Relaxed crystal structures

Bi(HSeO3)(SeO3) (Cmc21), relaxed in r2SCAN+D4:
{"group": "Cmc2_1", "cell": {"a": 5.709, "b": 6.771, "c": 17.275}, "sites": [["Bi", "4a", 0, -0.0514, 0], ["H", "4a", 0, 0.2821, 0.2855], ["Se", "4a", 0, 0.3658, 0.1069], ["Se", "4a", 0, 0.5437, 0.3696], ["O", "4a", 0, 0.2682, 0.0124], ["O", "4a", 0, 0.4235, 0.2765], ["O", "8b", 0.2285, 0.4228, 0.4089], ["O", "8b", 0.2295, 0.4785, 0.5951]]}

CdSeO3·H2O (Ama2), relaxed in r2SCAN+D4:
{"group": "Ama2", "cell": {"a": 5.907, "b": 13.389, "c": 4.968}, "sites": [["Cd", "4b", 0.25, 0.2267, 0], ["Se", "4b", 0.25, 0.4063, 0.4097], ["O", "4b", 0.25, 0.3626, 0.7218], ["O", "8c", 0.4676, 0.3409, 0.2562], ["O", "4b", 0.25, 0.1059, 0.3285], ["H", "8c", 0.3806, 0.1128, 0.4481]]}

ZnSeO3·H2O (Ama2), relaxed in r2SCAN+D4:
{"group": "Ama2", "cell": {"a": 5.681, "b": 13.094, "c": 4.718}, "sites": [["Zn", "4b", 0.25, 0.2311, 0], ["Se", "4b", 0.25, 0.399, 0.4248], ["O", "4b", 0.25, 0.3646, 0.7645], ["O", "8c", 0.474, 0.3268, 0.2771], ["O", "4b", 0.25, 0.1143, 0.302], ["H", "8c", 0.3858, 0.1216, 0.4271]]}

Y(OH)Se (P63mc), relaxed in r2SCAN+D4:
{"group": "P6_3mc", "cell": {"a": 3.977, "c": 9.357}, "sites": [["Y", "2b", "1/3", "2/3", 0], ["Se", "2b", "1/3", "2/3", 0.3149], ["O", "2a", 0, 0, 0.066], ["H", "2a", 0, 0, 0.1702]]}

ZnSe·2H2O (Pmn21), relaxed in r2SCAN+D4:
{"group": "Pmn2_1", "cell": {"a": 4.083, "b": 7.991, "c": 6.128}, "sites": [["Zn", "2a", 0, 0.0901, 0], ["Se", "2a", 0, 0.8854, 0.2894], ["O", "2a", 0, 0.3292, 0.1453], ["O", "2a", 0, 0.6118, 0.9045], ["H", "4b", 0.1919, 0.3484, 0.2422], ["H", "2a", 0, 0.693, 0.0267], ["H", "2a", 0, 0.501, -0.0243]]}

Zn2Se2·5H2O (C2), relaxed in r2SCAN+D4:
{"group": "C2", "cell": {"a": 18.521, "b": 5.835, "c": 4.096, "beta": 85.92}, "sites": [["Zn", "4c", 0.2058, 0, 0.7627], ["Se", "4c", 0.2003, 0.783, 0.2656], ["O", "4c", 0.098, 0.1254, 0.8028], ["O", "4c", 0.0742, 0.4132, 0.3002], ["O", "2a", 0, 0.7559, 0], ["H", "4c", 0.09, 0.2306, 0.9928], ["H", "4c", 0.085, 0.2181, 0.6152], ["H", "4c", 0.1172, 0.5149, 0.3], ["H", "4c", 0.037, 0.521, 0.2386], ["H", "4c", 0.0382, 0.8591, 0.9152]]}

GeSe·2H2O (Cmc21), relaxed in r2SCAN+D4:
{"group": "Cmc2_1", "cell": {"a": 3.895, "b": 21.731, "c": 4.398}, "sites": [["Ge", "4a", 0, 0.1905, 0.12], ["Se", "4a", 0, 0.3043, 0.007], ["O", "4a", 0, 0.0563, 0.5308], ["O", "4a", 0, 0.5542, 0.0242], ["H", "8b", 0.1955, 0.0659, 0.6583], ["H", "8b", 0.1954, 0.5466, 0.1548]]}
